Relaxed structures from a DFT study of these cases:
- a top Hf atom (originally bonded to already come out onto the surface, 6.3 Å from its site, and has 6 F) on fluorinated monoclinic HfO2(-111), with 18.3 F per nm²
- a top Hf atom (originally bonded to already come out onto the surface, 6.3 Å from its site, and has 6 F) carrying 3 C2H5 (the surface has 3 F fewer) on fluorinated monoclinic HfO2(-111), with 18.3 F per nm²
- a top Hf atom (originally bonded to already come out onto the surface, 6.3 Å from its site, and has 6 F) carrying 4 C2H5 (the surface has 4 F fewer) on fluorinated monoclinic HfO2(-111), with 18.3 F per nm²

They can include metastable forms and reference structures, such as a clean host or a free molecule. Learned potentials proposed many of the starting structures, and made any amorphous part.

A slab (C8F44H20Hf36O48), relaxed in r2SCAN+rVV10 with the first 48 atoms held:
156
Lattice="11.8704 0 0 -4.9449 11.0328 0 0 0 30" pbc="T T F"
F 9.338 1.95 6.002
F 3.736 5.632 6
F -1.868 9.308 6
F 6.496 1.331 6.55
F 0.893 5.012 6.549
F 7.156 8.689 6.55
F 2.478 2.904 6.79
F 8.741 6.584 6.793
F 3.136 10.257 6.793
F -0.059 2.375 6.91
F 6.208 6.051 6.912
F 0.603 9.726 6.913
F 7.902 3.656 7.112
F 2.297 7.333 7.113
F -3.308 11.009 7.113
F 10.588 0.273 7.436
F 4.982 3.952 7.436
F -0.624 7.63 7.437
O 4.238 0.622 7.831
Hf 9.644 2.478 7.787
O -1.368 4.301 7.831
Hf 4.039 6.155 7.787
O 4.898 7.978 7.832
Hf -1.566 9.832 7.787
Hf 6.326 0.195 8.047
Hf 0.721 3.875 8.045
Hf 6.986 7.552 8.046
Hf 3.796 2.488 8.232
Hf -1.809 6.166 8.234
Hf 4.457 9.844 8.233
F 8.348 0.873 8.5
F 2.743 4.551 8.499
F -2.862 8.229 8.502
Hf 0.484 0.349 8.714
Hf 6.749 4.027 8.713
Hf 1.143 7.705 8.713
F 1.806 2.053 8.871
O 5.873 2.157 8.941
F 8.072 5.729 8.873
O 0.267 5.835 8.941
F 2.467 9.407 8.875
O 6.533 9.512 8.942
O -0.677 2.062 9.205
O 5.588 5.74 9.205
O -0.017 9.419 9.206
O 8.494 3.226 9.455
O 2.889 6.904 9.455
O -2.716 10.583 9.456
O 3.796 2.945 10.172
O -1.803 6.544 10.18
O 4.474 10.28 10.152
O 6.544 0.195 10.437
O 0.971 3.84 10.465
O 7.303 7.568 10.498
O 0.233 0.238 10.785
O 6.47 3.951 10.823
O 0.865 7.621 10.804
Hf 5.468 1.994 11.098
Hf -0.079 5.616 11.078
Hf 6.158 9.318 11.08
O 4.884 7.769 11.157
O 4.171 0.432 11.305
Hf -0.329 2.236 11.299
Hf 5.995 5.997 11.319
Hf 0.357 9.663 11.273
O 9.584 1.677 11.492
O -1.339 4.034 11.483
Hf 2.938 7.161 11.504
Hf -2.701 10.846 11.509
Hf 8.505 3.479 11.553
O 4.069 5.371 11.608
O -1.599 9.063 11.562
Hf 8.294 0.134 11.659
Hf 2.728 3.82 11.731
Hf -2.859 7.462 11.728
O 8.063 5.532 12.029
O 2.393 9.239 11.977
O 1.733 1.922 12.062
O 1.674 5.6 12.239
O 7.184 1.907 12.261
O -3.979 9.306 12.395
O -1.13 6.543 12.588
O 5.077 10.209 12.576
O 4.364 2.827 12.678
O -0.372 1.393 13.332
O 6.109 6.419 13.348
O 0.476 10.072 13.327
O 3.497 7.621 13.494
O 8.632 3.61 13.626
O -2.4 11.005 13.721
O 8.028 0.057 13.795
O -3.155 7.281 13.876
F 0.922 7.484 13.924
O 2.304 3.651 13.963
F 6.22 3.887 14.012
Hf 2.301 9.176 14.095
Hf 1.399 1.747 14.194
Hf 7.77 5.382 14.184
F 0.048 4.978 14.266
Hf 5.363 11.025 14.358
Hf -1.085 6.811 14.523
F 6.338 8.827 14.547
F 5.596 1.404 14.553
Hf 4.328 3.407 14.609
Hf 7.763 2.008 14.679
Hf -3.372 9.2 14.685
O -1.333 8.775 14.753
O 3.965 5.353 14.861
Hf 4.926 7.174 14.939
Hf -0.619 10.701 14.885
Hf 1.883 5.604 14.965
F -4.569 10.927 15.234
O 9.519 1.472 15.284
F 4.111 9.428 15.265
F 3.327 1.725 15.364
F -2.369 5.543 15.416
F 6.589 6.026 15.716
F 2.634 7.415 15.72
F 1.064 9.736 15.713
F 0.614 2.44 15.779
F 7.761 3.807 15.907
F 0.244 6.551 16.068
F -2.209 10.472 16.176
F -3.694 8.317 16.333
F 5.254 3.361 16.392
H 7.668 0.241 16.543
F 2.021 4.626 16.56
H 4.966 0.835 16.808
C 7.172 1.184 16.813
F 5.013 7.568 16.806
C 5.845 0.812 17.483
H 9.888 3.875 17.456
H 7.874 1.488 17.61
H 8.307 6.045 17.577
Hf 6.919 3.66 17.947
H 0.919 10.865 17.962
H -1.296 5.294 18.207
H 4.932 5.468 18.227
H 5.52 1.519 18.255
H 3.54 3.299 18.293
C 9.758 4.57 18.296
C 8.374 5.245 18.319
C 5.19 4.617 18.876
C 3.943 3.784 19.186
H 9.939 4.002 19.21
H 8.197 5.717 19.291
H 8.077 0.474 19.544
H 9.408 1.619 19.469
H 3.13 4.39 19.598
C 7.454 2.549 19.78
H 5.581 5.067 19.8
H 4.157 3 19.918
C 8.455 1.41 19.964
H 6.495 2.282 20.249
H 7.792 3.431 20.351
H 8.678 1.215 21.016

A slab (C8F44H20Hf36O48), relaxed in r2SCAN+rVV10 with the first 48 atoms held:
156
Lattice="11.8704 0 0 -4.9449 11.0328 0 0 0 30" pbc="T T F"
F 9.338 1.95 6.002
F 3.736 5.632 6
F -1.868 9.308 6
F 6.496 1.331 6.55
F 0.893 5.012 6.549
F 7.156 8.689 6.55
F 2.478 2.904 6.79
F 8.741 6.584 6.793
F 3.136 10.257 6.793
F -0.059 2.375 6.91
F 6.208 6.051 6.912
F 0.603 9.726 6.913
F 7.902 3.656 7.112
F 2.297 7.333 7.113
F -3.308 11.009 7.113
F 10.588 0.273 7.436
F 4.982 3.952 7.436
F -0.624 7.63 7.437
O 4.238 0.622 7.831
Hf 9.644 2.478 7.787
O -1.368 4.301 7.831
Hf 4.039 6.155 7.787
O 4.898 7.978 7.832
Hf -1.566 9.832 7.787
Hf 6.326 0.195 8.047
Hf 0.721 3.875 8.045
Hf 6.986 7.552 8.046
Hf 3.796 2.488 8.232
Hf -1.809 6.166 8.234
Hf 4.457 9.844 8.233
F 8.348 0.873 8.5
F 2.743 4.551 8.499
F -2.862 8.229 8.502
Hf 0.484 0.349 8.714
Hf 6.749 4.027 8.713
Hf 1.143 7.705 8.713
F 1.806 2.053 8.871
O 5.873 2.157 8.941
F 8.072 5.729 8.873
O 0.267 5.835 8.941
F 2.467 9.407 8.875
O 6.533 9.512 8.942
O -0.677 2.062 9.205
O 5.588 5.74 9.205
O -0.017 9.419 9.206
O 8.494 3.226 9.455
O 2.889 6.904 9.455
O -2.716 10.583 9.456
O 4.482 10.287 10.141
O 3.791 2.924 10.184
O -1.799 6.538 10.18
O 6.541 0.212 10.45
O 0.971 3.843 10.485
O 7.294 7.554 10.468
O 0.227 0.241 10.788
O 6.476 3.948 10.813
O 0.857 7.609 10.815
Hf 5.454 1.993 11.1
Hf -0.074 5.626 11.095
Hf 6.167 9.31 11.071
O 4.88 7.767 11.161
O 4.172 0.436 11.345
Hf -0.323 2.231 11.307
Hf 5.977 5.998 11.284
Hf 0.353 9.671 11.328
O 9.569 1.688 11.494
Hf 8.519 3.493 11.513
O -1.348 4.037 11.486
Hf 2.931 7.15 11.505
Hf -2.71 10.843 11.542
Hf 8.302 0.113 11.622
O 4.055 5.361 11.558
O -1.593 9.062 11.569
Hf -2.848 7.479 11.706
Hf 2.729 3.814 11.757
O 2.41 9.227 11.93
O 8.056 5.542 11.992
O 1.734 1.914 12.06
O 7.192 1.936 12.282
O 1.675 5.587 12.268
O -3.994 9.268 12.342
O -1.132 6.545 12.61
O 5.073 10.2 12.558
O 4.435 2.871 12.703
O -0.408 1.397 13.327
O 6.053 6.341 13.332
O 0.498 10.032 13.375
O 3.475 7.582 13.495
O 8.018 0.047 13.74
O 8.596 3.652 13.655
O -2.521 10.958 13.719
O -3.155 7.289 13.845
O 2.3 3.604 13.96
F 0.922 7.437 13.986
Hf 7.746 5.471 14.095
Hf 2.282 9.169 14.06
Hf 1.372 1.694 14.196
F 6.288 3.82 14.328
F 0.026 4.94 14.273
Hf 5.301 11.02 14.349
Hf 7.726 2.02 14.459
F 6.323 8.715 14.479
Hf -1.099 6.785 14.566
F 5.641 1.383 14.676
Hf 4.299 3.344 14.654
Hf -3.419 9.191 14.713
O 3.974 5.291 14.848
O -1.358 8.724 14.902
Hf 1.878 5.555 14.963
Hf 4.89 7.133 14.96
O 9.412 1.462 15.242
F 4.112 9.407 15.242
Hf -0.622 10.644 15.156
F -4.712 10.859 15.247
F 3.291 1.654 15.305
F -2.45 5.513 15.424
F 6.623 5.937 15.709
F 1.228 9.656 15.716
F 0.612 2.353 15.808
F 2.711 7.289 15.766
F 0.241 6.477 16.096
F -2.471 10.464 16.134
F 8.103 8.235 16.323
F 7.308 2.628 16.35
F 2.033 4.54 16.535
F 4.908 3.28 16.586
F 5.077 7.555 16.806
C 4.815 0.197 17.255
H 5.834 0.613 17.281
H 4.12 0.986 17.565
H 8.87 4.39 17.697
H 0.466 9.248 17.972
H 7.77 5.686 18.133
Hf 6.36 3.39 18.186
H 4.567 5.472 18.161
H -1.236 9.635 18.242
C -0.226 10.052 18.23
C 8.106 4.681 18.431
H 7.483 0.263 18.757
C 4.874 4.785 18.961
H 8.623 1.554 19.117
H 3.998 4.13 19.123
H 0.006 10.349 19.258
C 7.749 1.016 19.503
C 6.567 1.952 19.8
C 8.732 4.728 19.833
H -2.319 5.451 19.888
H 5.665 1.386 20.053
H 9.143 3.758 20.124
H 5.994 6.294 20.054
C 5.189 5.578 20.232
H 8.089 0.476 20.391
H 8.004 5.013 20.595
H 4.326 6.148 20.587
H 6.793 2.583 20.674
H 5.504 4.93 21.055

A slab (C8F44H20Hf36O48), relaxed in r2SCAN+rVV10 with the first 48 atoms held:
156
Lattice="11.8704 0 0 -4.9449 11.0328 0 0 0 30" pbc="T T F"
F 9.338 1.95 6.002
F 3.736 5.632 6
F -1.868 9.308 6
F 6.496 1.331 6.55
F 0.893 5.012 6.549
F 7.156 8.689 6.55
F 2.478 2.904 6.79
F 8.741 6.584 6.793
F 3.136 10.257 6.793
F -0.059 2.375 6.91
F 6.208 6.051 6.912
F 0.603 9.726 6.913
F 7.902 3.656 7.112
F 2.297 7.333 7.113
F -3.308 11.009 7.113
F 10.588 0.273 7.436
F 4.982 3.952 7.436
F -0.624 7.63 7.437
O 4.238 0.622 7.831
Hf 9.644 2.478 7.787
O -1.368 4.301 7.831
Hf 4.039 6.155 7.787
O 4.898 7.978 7.832
Hf -1.566 9.832 7.787
Hf 6.326 0.195 8.047
Hf 0.721 3.875 8.045
Hf 6.986 7.552 8.046
Hf 3.796 2.488 8.232
Hf -1.809 6.166 8.234
Hf 4.457 9.844 8.233
F 8.348 0.873 8.5
F 2.743 4.551 8.499
F -2.862 8.229 8.502
Hf 0.484 0.349 8.714
Hf 6.749 4.027 8.713
Hf 1.143 7.705 8.713
F 1.806 2.053 8.871
O 5.873 2.157 8.941
F 8.072 5.729 8.873
O 0.267 5.835 8.941
F 2.467 9.407 8.875
O 6.533 9.512 8.942
O -0.677 2.062 9.205
O 5.588 5.74 9.205
O -0.017 9.419 9.206
O 8.494 3.226 9.455
O 2.889 6.904 9.455
O -2.716 10.583 9.456
O 4.479 10.278 10.147
O 3.793 2.929 10.183
O -1.796 6.545 10.181
O 6.543 0.214 10.458
O 0.992 3.848 10.512
O 7.298 7.56 10.481
O 0.232 0.243 10.782
O 6.468 3.949 10.815
O 0.862 7.612 10.811
Hf 5.452 2 11.122
Hf -0.067 5.628 11.106
Hf 6.148 9.314 11.072
O 4.881 7.764 11.156
O 4.165 0.417 11.306
Hf -0.329 2.237 11.308
Hf 5.99 5.996 11.33
Hf 0.366 9.662 11.295
O -1.341 4.049 11.44
O 9.577 1.691 11.471
Hf 8.515 3.508 11.499
Hf 2.94 7.163 11.511
Hf -2.699 10.845 11.501
Hf 8.307 0.13 11.643
O 4.066 5.356 11.611
O -1.598 9.06 11.595
Hf -2.859 7.441 11.708
Hf 2.747 3.799 11.775
O 2.416 9.234 11.94
O 8.049 5.535 12.023
O 1.732 1.886 12.077
O 7.202 1.943 12.292
O 1.68 5.61 12.311
O -3.991 9.293 12.354
O -1.145 6.552 12.61
O 5.108 10.226 12.575
O 4.36 2.754 12.707
O -0.424 1.452 13.345
O 0.532 10.099 13.326
O 6.111 6.441 13.351
O 3.481 7.61 13.487
O 8.71 3.643 13.565
O 8.062 0.07 13.741
O -2.478 10.956 13.822
F 6.176 3.937 13.901
O -3.184 7.275 13.871
F 0.881 7.547 13.894
O 2.297 3.652 13.962
Hf 2.313 9.206 14.089
Hf 1.369 1.767 14.208
Hf 7.735 5.378 14.211
F 0.002 5.017 14.274
Hf 10.265 0.023 14.379
Hf 7.795 2.133 14.478
F 6.308 8.825 14.516
Hf -3.454 9.193 14.536
Hf -1.123 6.86 14.56
Hf 4.329 3.444 14.688
F 5.763 1.452 14.803
O 3.949 5.388 14.841
Hf 1.873 5.678 14.844
O -1.415 8.847 14.836
Hf -0.59 10.736 14.934
Hf 4.91 7.19 14.967
F -4.599 10.952 15.223
O 9.385 1.444 15.335
F 3.324 1.666 15.25
F 4.125 9.443 15.252
F -2.413 5.56 15.426
F 6.628 6.104 15.727
F 2.619 7.462 15.684
F 1.22 9.893 15.699
F 0.562 2.476 15.764
F 7.596 3.649 15.781
F 0.255 6.631 16.023
F -3.671 8.689 16.346
F 4.959 3.322 16.471
F 1.945 4.679 16.455
F 4.976 7.578 16.821
F -1.041 10.689 16.769
H -0.743 4.316 16.998
H 2.602 2.24 17.543
H 0.263 1.129 17.897
H 1.607 0.004 18.109
C -0.815 4.364 18.091
H 9.304 5.713 18.139
H 1.484 7.219 18.069
H -1.011 6.54 18.258
H -1.408 3.476 18.37
C 1.153 0.922 18.501
C 2.122 2.112 18.521
C -1.551 5.631 18.544
H 3.381 5.532 18.565
C 1.963 7.113 19.045
Hf 1.139 4.014 19.085
H 2.726 7.897 19.107
H 2.949 1.909 19.217
C 2.538 5.708 19.252
H 0.8 0.684 19.507
H -1.654 5.668 19.633
H 1.202 7.346 19.795
H 2.972 5.631 20.262
H -0.868 1.99 20.868
H 10.208 3.551 20.982
C 0.511 3.664 21.156
C -0.832 2.959 21.375
H 1.321 3.096 21.639
H 0.512 4.644 21.658
H -1.043 2.771 22.432

A slab (C8F44H20Hf36O48), relaxed in r2SCAN+rVV10 with the first 48 atoms held:
156
Lattice="11.8704 0 0 -4.9449 11.0328 0 0 0 30" pbc="T T F"
F 9.338 1.95 6.002
F 3.736 5.632 6
F -1.868 9.308 6
F 6.496 1.331 6.55
F 0.893 5.012 6.549
F 7.156 8.689 6.55
F 2.478 2.904 6.79
F 8.741 6.584 6.793
F 3.136 10.257 6.793
F -0.059 2.375 6.91
F 6.208 6.051 6.912
F 0.603 9.726 6.913
F 7.902 3.656 7.112
F 2.297 7.333 7.113
F -3.308 11.009 7.113
F 10.588 0.273 7.436
F 4.982 3.952 7.436
F -0.624 7.63 7.437
O 4.238 0.622 7.831
Hf 9.644 2.478 7.787
O -1.368 4.301 7.831
Hf 4.039 6.155 7.787
O 4.898 7.978 7.832
Hf -1.566 9.832 7.787
Hf 6.326 0.195 8.047
Hf 0.721 3.875 8.045
Hf 6.986 7.552 8.046
Hf 3.796 2.488 8.232
Hf -1.809 6.166 8.234
Hf 4.457 9.844 8.233
F 8.348 0.873 8.5
F 2.743 4.551 8.499
F -2.862 8.229 8.502
Hf 0.484 0.349 8.714
Hf 6.749 4.027 8.713
Hf 1.143 7.705 8.713
F 1.806 2.053 8.871
O 5.873 2.157 8.941
F 8.072 5.729 8.873
O 0.267 5.835 8.941
F 2.467 9.407 8.875
O 6.533 9.512 8.942
O -0.677 2.062 9.205
O 5.588 5.74 9.205
O -0.017 9.419 9.206
O 8.494 3.226 9.455
O 2.889 6.904 9.455
O -2.716 10.583 9.456
O 4.479 10.277 10.147
O 3.793 2.93 10.183
O -1.796 6.544 10.183
O 6.542 0.213 10.457
O 0.992 3.848 10.512
O 7.299 7.56 10.483
O 0.231 0.241 10.782
O 6.468 3.95 10.815
O 0.862 7.612 10.811
Hf 5.452 2 11.121
Hf -0.066 5.628 11.107
Hf 6.148 9.314 11.073
O 4.881 7.763 11.158
O 4.165 0.417 11.308
Hf -0.329 2.237 11.308
Hf 5.991 5.996 11.332
Hf 0.366 9.662 11.295
O -1.34 4.049 11.442
O 9.576 1.692 11.468
Hf 8.515 3.509 11.498
Hf 2.94 7.161 11.512
Hf -2.699 10.844 11.499
Hf 8.307 0.131 11.64
O 4.066 5.355 11.612
O -1.598 9.06 11.595
Hf -2.858 7.44 11.71
Hf 2.746 3.8 11.774
O 2.416 9.234 11.939
O 8.05 5.535 12.024
O 1.733 1.883 12.075
O 7.201 1.944 12.289
O 1.68 5.61 12.308
O -3.991 9.293 12.357
O -1.141 6.556 12.613
O 5.105 10.227 12.573
O 4.36 2.752 12.706
O -0.425 1.451 13.341
O 0.529 10.092 13.326
O 6.11 6.437 13.354
O 3.479 7.609 13.491
O 8.71 3.641 13.564
O 8.058 0.074 13.736
O -2.475 10.955 13.827
F 6.178 3.931 13.903
O -3.183 7.273 13.875
F 0.885 7.541 13.918
O 2.296 3.649 13.956
Hf 2.314 9.209 14.084
Hf 1.37 1.764 14.205
Hf 7.736 5.375 14.214
F 0.004 5.016 14.273
Hf 10.262 0.024 14.377
Hf 7.792 2.133 14.477
F 6.305 8.823 14.508
Hf -3.457 9.191 14.536
Hf -1.117 6.859 14.566
Hf 4.328 3.433 14.687
F 5.758 1.444 14.79
O -1.417 8.844 14.847
O 3.949 5.377 14.853
Hf 1.872 5.663 14.863
Hf -0.591 10.732 14.936
Hf 4.909 7.183 14.968
F 4.116 9.449 15.247
F -4.603 10.951 15.218
O 9.382 1.444 15.333
F 3.313 1.668 15.27
F -2.409 5.557 15.423
F 6.62 6.089 15.73
F 2.635 7.434 15.704
F 1.224 9.885 15.696
F 0.555 2.477 15.753
F 7.606 3.652 15.781
F 0.252 6.606 16.043
F -3.679 8.698 16.348
F 4.991 3.306 16.459
F 1.941 4.627 16.453
F 5.019 7.634 16.805
F -1.012 10.699 16.778
H -0.83 4.177 16.94
H 0.821 1.031 17.612
H 2.984 2.359 17.953
C -0.925 4.196 18.033
H 9.05 5.33 18.032
H 3.985 5.088 18.055
H -1.383 6.331 18.232
H 2.053 6.754 18.243
H -1.404 3.237 18.288
C -1.821 5.358 18.482
H 1.966 0.104 18.58
C 1.369 1.022 18.557
C 2.213 2.292 18.732
Hf 1.062 4.166 19.02
C 3.72 5.563 19.004
C 2.252 6.021 19.034
H 4.429 6.383 19.152
H 0.616 0.925 19.345
H -1.97 5.358 19.565
H 2.782 2.215 19.675
H 3.931 4.823 19.786
H 2.044 6.536 19.984
H -1.146 2.566 20.938
C 0.479 4.019 21.129
H -0.144 4.908 21.32
H 0.375 1.868 21.478
C -0.265 2.75 21.559
H 1.376 4.162 21.749
H -0.614 2.795 22.596

A slab (C8F44H20Hf36O48), relaxed in r2SCAN+rVV10 with the first 48 atoms held:
156
Lattice="11.8704 0 0 -4.9449 11.0328 0 0 0 30" pbc="T T F"
F 9.338 1.95 6.002
F 3.736 5.632 6
F -1.868 9.308 6
F 6.496 1.331 6.55
F 0.893 5.012 6.549
F 7.156 8.689 6.55
F 2.478 2.904 6.79
F 8.741 6.584 6.793
F 3.136 10.257 6.793
F -0.059 2.375 6.91
F 6.208 6.051 6.912
F 0.603 9.726 6.913
F 7.902 3.656 7.112
F 2.297 7.333 7.113
F -3.308 11.009 7.113
F 10.588 0.273 7.436
F 4.982 3.952 7.436
F -0.624 7.63 7.437
O 4.238 0.622 7.831
Hf 9.644 2.478 7.787
O -1.368 4.301 7.831
Hf 4.039 6.155 7.787
O 4.898 7.978 7.832
Hf -1.566 9.832 7.787
Hf 6.326 0.195 8.047
Hf 0.721 3.875 8.045
Hf 6.986 7.552 8.046
Hf 3.796 2.488 8.232
Hf -1.809 6.166 8.234
Hf 4.457 9.844 8.233
F 8.348 0.873 8.5
F 2.743 4.551 8.499
F -2.862 8.229 8.502
Hf 0.484 0.349 8.714
Hf 6.749 4.027 8.713
Hf 1.143 7.705 8.713
F 1.806 2.053 8.871
O 5.873 2.157 8.941
F 8.072 5.729 8.873
O 0.267 5.835 8.941
F 2.467 9.407 8.875
O 6.533 9.512 8.942
O -0.677 2.062 9.205
O 5.588 5.74 9.205
O -0.017 9.419 9.206
O 8.494 3.226 9.455
O 2.889 6.904 9.455
O -2.716 10.583 9.456
O 3.806 2.914 10.177
O -1.789 6.596 10.177
O 4.482 10.295 10.173
O 6.618 0.193 10.51
O 1.009 3.885 10.509
O 7.275 7.559 10.521
O 0.213 0.268 10.8
O 6.485 3.941 10.824
O 0.881 7.621 10.817
Hf 5.494 1.987 11.116
Hf -0.125 5.658 11.111
Hf 6.149 9.333 11.104
O 4.206 0.425 11.227
O -1.396 4.079 11.234
O 4.861 7.77 11.19
Hf -0.272 2.31 11.25
Hf 5.984 5.995 11.316
Hf 0.378 9.679 11.322
Hf 8.544 3.499 11.53
Hf 2.945 7.175 11.465
Hf -2.666 10.883 11.487
O 9.675 1.68 11.648
O 4.025 5.369 11.578
O -1.564 9.053 11.592
Hf 8.386 0.094 11.75
Hf 2.79 3.753 11.769
Hf -2.824 7.453 11.755
O 1.735 1.863 12.04
O 8.03 5.541 12.016
O 2.44 9.204 12.029
O 7.236 1.894 12.32
O 1.643 5.61 12.329
O -3.95 9.302 12.294
O 4.456 2.833 12.673
O -1.175 6.454 12.672
O 5.084 10.084 12.672
F -0.175 2.788 13.302
O 6.003 6.36 13.359
O 0.482 10.07 13.361
O 8.703 3.659 13.597
O 3.271 7.337 13.583
O -2.305 11.015 13.599
O 8.054 0.02 13.922
O 2.405 3.706 13.932
O -3.237 7.382 13.894
F 0.732 7.554 13.958
O 0.13 0.179 14.074
Hf 7.699 5.382 14.128
Hf 2.165 9.147 14.129
Hf 1.391 1.744 14.243
Hf 7.644 2.122 14.442
Hf 2.079 5.749 14.379
Hf -3.514 9.458 14.36
O 6.403 3.796 14.467
F 5.579 1.361 14.56
Hf -1.222 6.934 14.727
Hf 5.198 10.798 14.668
Hf 4.465 3.37 14.757
F 0.182 5.262 14.81
F 6.399 8.773 14.788
F 9.696 1.705 14.86
O -1.57 8.917 14.901
O 3.979 5.309 15.079
Hf 4.931 7.084 15.078
Hf -0.687 10.723 15.068
F 3.253 1.675 15.236
F 4.018 9.084 15.205
F 9.381 5.501 15.362
F 6.743 6.248 15.74
F 1.108 9.733 15.726
F 2.297 7.202 15.788
F 0.705 2.439 15.861
F -3.111 10.627 15.938
F 7.446 1.393 16.254
H 8.907 3.39 16.55
F -0.508 7.067 16.487
F 5.7 10.66 16.487
F 4.824 3.088 16.605
F 4.345 0.034 16.918
H 7.183 3.777 16.933
F 4.85 7.347 16.938
H 3.099 10.16 17.306
C 8.19 3.628 17.358
H 8.529 5.805 17.628
C 8.615 4.851 18.16
C 3.127 10.578 18.317
H 9.65 4.762 18.496
Hf 7.754 1.743 18.573
H -1.004 2.716 18.556
H 4.131 10.351 18.701
H 1.069 9.967 18.764
H 10.899 0.987 18.864
H 7.995 4.953 19.056
C 2.072 9.877 19.189
H 5.131 1.424 19.256
C 10.747 1.96 19.339
H 5.538 3.124 19.292
H 2.275 8.809 19.32
C 5.881 2.135 19.634
H -0.297 2.103 20.043
C 9.37 2.051 20.012
H 2.026 10.305 20.198
H 9.242 3.025 20.506
H 9.281 1.296 20.807
C 5.933 2.096 21.167
H 6.247 1.116 21.535
H 4.961 2.307 21.623
H 6.64 2.826 21.566

A slab (C8F44H20Hf36O48), relaxed in r2SCAN+rVV10 with the first 48 atoms held:
156
Lattice="11.8704 0 0 -4.9449 11.0328 0 0 0 30" pbc="T T F"
F 9.338 1.95 6.002
F 3.736 5.632 6
F -1.868 9.308 6
F 6.496 1.331 6.55
F 0.893 5.012 6.549
F 7.156 8.689 6.55
F 2.478 2.904 6.79
F 8.741 6.584 6.793
F 3.136 10.257 6.793
F -0.059 2.375 6.91
F 6.208 6.051 6.912
F 0.603 9.726 6.913
F 7.902 3.656 7.112
F 2.297 7.333 7.113
F -3.308 11.009 7.113
F 10.588 0.273 7.436
F 4.982 3.952 7.436
F -0.624 7.63 7.437
O 4.238 0.622 7.831
Hf 9.644 2.478 7.787
O -1.368 4.301 7.831
Hf 4.039 6.155 7.787
O 4.898 7.978 7.832
Hf -1.566 9.832 7.787
Hf 6.326 0.195 8.047
Hf 0.721 3.875 8.045
Hf 6.986 7.552 8.046
Hf 3.796 2.488 8.232
Hf -1.809 6.166 8.234
Hf 4.457 9.844 8.233
F 8.348 0.873 8.5
F 2.743 4.551 8.499
F -2.862 8.229 8.502
Hf 0.484 0.349 8.714
Hf 6.749 4.027 8.713
Hf 1.143 7.705 8.713
F 1.806 2.053 8.871
O 5.873 2.157 8.941
F 8.072 5.729 8.873
O 0.267 5.835 8.941
F 2.467 9.407 8.875
O 6.533 9.512 8.942
O -0.677 2.062 9.205
O 5.588 5.74 9.205
O -0.017 9.419 9.206
O 8.494 3.226 9.455
O 2.889 6.904 9.455
O -2.716 10.583 9.456
O 3.803 2.896 10.187
O -1.781 6.605 10.171
O 4.472 10.298 10.169
O 6.605 0.185 10.502
O 1.018 3.884 10.521
O 7.265 7.553 10.494
O 0.216 0.275 10.795
O 6.48 3.937 10.819
O 0.885 7.62 10.821
Hf 5.498 1.979 11.117
Hf -0.122 5.661 11.123
Hf 6.142 9.337 11.099
Hf -0.273 2.313 11.239
O -1.393 4.083 11.228
O 4.861 7.772 11.219
O 4.203 0.421 11.284
Hf 5.983 5.993 11.296
Hf 0.393 9.673 11.313
Hf 8.542 3.496 11.52
O 4.019 5.359 11.545
Hf 2.942 7.164 11.478
Hf -2.673 10.858 11.491
O 9.674 1.692 11.628
O -1.558 9.057 11.596
Hf -2.834 7.461 11.731
Hf 8.388 0.098 11.763
Hf 2.793 3.761 11.779
O 1.748 1.844 12.045
O 8.029 5.546 11.989
O 2.462 9.198 12.045
O 7.238 1.892 12.3
O -3.962 9.298 12.261
O 1.642 5.603 12.356
O 4.486 2.84 12.705
O -1.197 6.454 12.66
O 5.1 10.152 12.652
F -0.178 2.769 13.297
O 5.978 6.291 13.334
O 0.521 10.07 13.341
O 8.698 3.679 13.591
O 3.274 7.312 13.587
O -2.346 11.006 13.717
O 2.415 3.709 13.927
O -3.253 7.36 13.864
F 0.712 7.552 13.924
O 8.059 0.025 13.963
Hf 7.686 5.4 14.096
O 0.19 0.15 14.238
Hf 1.405 1.77 14.218
Hf 2.168 9.109 14.155
Hf 2.059 5.74 14.449
Hf -3.53 9.38 14.419
Hf 7.702 2.125 14.469
O 6.44 3.815 14.583
F 6.273 8.749 14.571
F 5.655 1.373 14.677
F 0.118 5.242 14.713
Hf -1.25 6.917 14.711
Hf 5.208 10.783 14.685
F 9.772 1.712 14.754
Hf 4.494 3.392 14.759
O -1.533 8.916 14.818
Hf 4.941 7.104 15.048
Hf -0.636 10.726 14.972
O 4.004 5.318 15.053
F 3.282 1.677 15.213
F 3.996 9.083 15.219
F 9.317 5.509 15.421
F 6.784 6.376 15.691
F 2.246 7.366 15.728
F 1.154 9.859 15.745
F 0.753 2.374 15.888
H 2.07 4.503 16.349
F -3.763 9.525 16.288
F 7.699 1.932 16.351
F -0.454 7.055 16.436
F 5.448 10.672 16.551
F 4.69 3.065 16.661
F -1.066 10.778 16.806
F 4.754 7.279 16.915
H 0.641 4.778 17.322
C 1.731 4.838 17.368
H 5.994 5.042 17.402
H 2.018 5.881 17.507
H 1.991 2.898 18.257
H 7.003 3.927 18.288
H 5.357 0.99 18.426
C 2.376 3.922 18.394
C 6.242 4.719 18.42
H 7.682 6.352 18.724
H 2.95 0.624 19.132
Hf 4.482 3.579 19.094
C 6.807 5.901 19.206
C 4.964 1.452 19.338
H 6.063 6.693 19.313
H 1.978 4.236 19.377
C 3.756 0.668 19.869
H 5.785 1.421 20.07
H -0.943 10.665 20.125
H 7.111 5.608 20.214
H 3.344 1.125 20.774
C 4.355 4.175 21.208
H 4.415 5.276 21.187
H 6.471 3.732 21.596
H 3.385 3.95 21.67
C 5.492 3.613 22.074
H 5.358 2.545 22.253
H 5.561 4.1 23.052
